Relaxed crystal structures

AgHgTeBr (Pbam), relaxed in r2SCAN+rVV10:
{"group": "Pbam", "cell": {"a": 7.153, "b": 13.812, "c": 4.917}, "sites": [["Ag", "4g", 0.2663, 0.0465, 0], ["Hg", "4h", 0.1353, 0.7677, 0.5], ["Te", "4h", 0.1518, 0.1078, 0.5], ["Br", "4g", 0.1359, 0.3599, 0]]}

CuIn2Te3Br (P1), relaxed in r2SCAN+rVV10:
{"group": "P1", "cell": {"a": 6.065, "b": 6.207, "c": 7.59, "alpha": 65.06, "beta": 65.27, "gamma": 89.52}, "sites": [["Cu", "1a", 0, 0, 0], ["In", "1a", 0.5448, 0.5504, 0.0408], ["In", "1a", 0.745, 0.2996, 0.566], ["Br", "1a", 0.1367, 0.1804, 0.2946], ["Te", "1a", 0.6132, 0.7017, 0.3129], ["Te", "1a", 0.3754, 0.8919, 0.7728], ["Te", "1a", 0.95, 0.4205, 0.7866]]}

CuZn3Te3Br (R3m), relaxed in r2SCAN+rVV10:
{"group": "R3m", "cell": {"a": 8.521, "c": 10.357}, "sites": [["Cu", "3a", 0, 0, 0.985], ["Zn", "9b", 0.5085, 0.4915, -0.0124], ["Br", "3a", 0, 0, 0.2395], ["Te", "9b", 0.5049, 0.4951, 0.2379]]}

CuZn4Te4Br (Cm), relaxed in r2SCAN+rVV10:
{"group": "Cm", "cell": {"a": 14.116, "b": 4.278, "c": 10.402, "beta": 120.26}, "sites": [["Cu", "2a", 0, 0, 0], ["Zn", "2a", 0.2034, 0, 0.8011], ["Zn", "2a", 0.4092, 0, 0.612], ["Zn", "2a", 0.5979, 0, 0.4001], ["Zn", "2a", 0.8001, 0, 0.1937], ["Br", "2a", 0.1021, 0.5, 0.1534], ["Te", "2a", 0.3071, 0.5, 0.9515], ["Te", "2a", 0.5069, 0.5, 0.7637], ["Te", "2a", 0.7017, 0.5, 0.5443], ["Te", "2a", 0.8961, 0.5, 0.3487]]}

AgZn4Te4Br (Cm), relaxed in r2SCAN+rVV10:
{"group": "Cm", "cell": {"a": 14.323, "b": 4.297, "c": 10.595, "beta": 119.35}, "sites": [["Ag", "2a", 0, 0, 0], ["Zn", "2a", 0.2019, 0, 0.802], ["Zn", "2a", 0.4091, 0, 0.6033], ["Zn", "2a", 0.6075, 0, 0.416], ["Zn", "2a", 0.809, 0, 0.2024], ["Br", "2a", 0.1212, 0.5, 0.1819], ["Te", "2a", 0.2962, 0.5, 0.9521], ["Te", "2a", 0.5043, 0.5, 0.7474], ["Te", "2a", 0.7089, 0.5, 0.555], ["Te", "2a", 0.9049, 0.5, 0.3499]]}

AgZn4Te4Br (R3m), relaxed in r2SCAN+rVV10:
{"group": "R3m", "cell": {"a": 4.294, "c": 53.33}, "sites": [["Ag", "3a", 0, 0, 0], ["Te", "3a", 0, 0, 0.0499], ["Zn", "3a", 0, 0, 0.3992], ["Te", "3a", 0, 0, 0.4491], ["Zn", "3a", 0, 0, 0.7985], ["Te", "3a", 0, 0, 0.8484], ["Zn", "3a", 0, 0, 0.1978], ["Te", "3a", 0, 0, 0.2477], ["Zn", "3a", 0, 0, 0.5963], ["Br", "3a", 0, 0, 0.6428]]}

Zn4SbTe2Br (I-4), relaxed in r2SCAN+rVV10:
{"group": "I-4", "cell": {"a": 6.13, "c": 11.965}, "sites": [["Zn", "8g", 0.2472, 0.2641, 0.1167], ["Te", "2a", 0, 0, 0], ["Sb", "2b", 0, 0, 0.5], ["Te", "2c", 0, 0.5, 0.25], ["Br", "2d", 0, 0.5, 0.75]]}

Zn4AsTe2Br (I-4), relaxed in r2SCAN+rVV10:
{"group": "I-4", "cell": {"a": 5.964, "c": 11.848}, "sites": [["Zn", "8g", 0.2597, 0.2756, 0.1121], ["Te", "2a", 0, 0, 0], ["As", "2b", 0, 0, 0.5], ["Te", "2c", 0, 0.5, 0.25], ["Br", "2d", 0, 0.5, 0.75]]}

Zn5SbTe3Br (P1), relaxed in r2SCAN+rVV10:
{"group": "P1", "cell": {"a": 7.464, "b": 7.432, "c": 6.074, "alpha": 65.81, "beta": 66.06, "gamma": 79.92}, "sites": [["Sb", "1a", 0, 0, 0], ["Br", "1a", 0.2062, 0.5997, 0.5922], ["Te", "1a", 0.3972, 0.206, 0.1966], ["Te", "1a", 0.5984, 0.7986, 0.7925], ["Te", "1a", 0.7972, 0.4036, 0.3866], ["Zn", "1a", 0.3005, 0.9182, 0.1209], ["Zn", "1a", 0.5075, 0.4967, 0.7453], ["Zn", "1a", 0.7052, 0.0978, 0.3357], ["Zn", "1a", 0.8914, 0.7167, 0.9528], ["Zn", "1a", 0.0864, 0.2795, 0.5571]]}

Zn5SbTe3Br (P1), relaxed in r2SCAN:
{"group": "P1", "cell": {"a": 7.511, "b": 7.483, "c": 6.115, "alpha": 65.75, "beta": 66.08, "gamma": 79.92}, "sites": [["Sb", "1a", 0, 0, 0], ["Br", "1a", 0.2077, 0.5997, 0.5911], ["Te", "1a", 0.3975, 0.2047, 0.1953], ["Te", "1a", 0.5982, 0.7985, 0.7918], ["Te", "1a", 0.7962, 0.4023, 0.388], ["Zn", "1a", 0.3003, 0.9174, 0.1198], ["Zn", "1a", 0.5078, 0.4965, 0.7458], ["Zn", "1a", 0.7054, 0.0973, 0.3344], ["Zn", "1a", 0.887, 0.7176, 0.9585], ["Zn", "1a", 0.0863, 0.276, 0.5554]]}
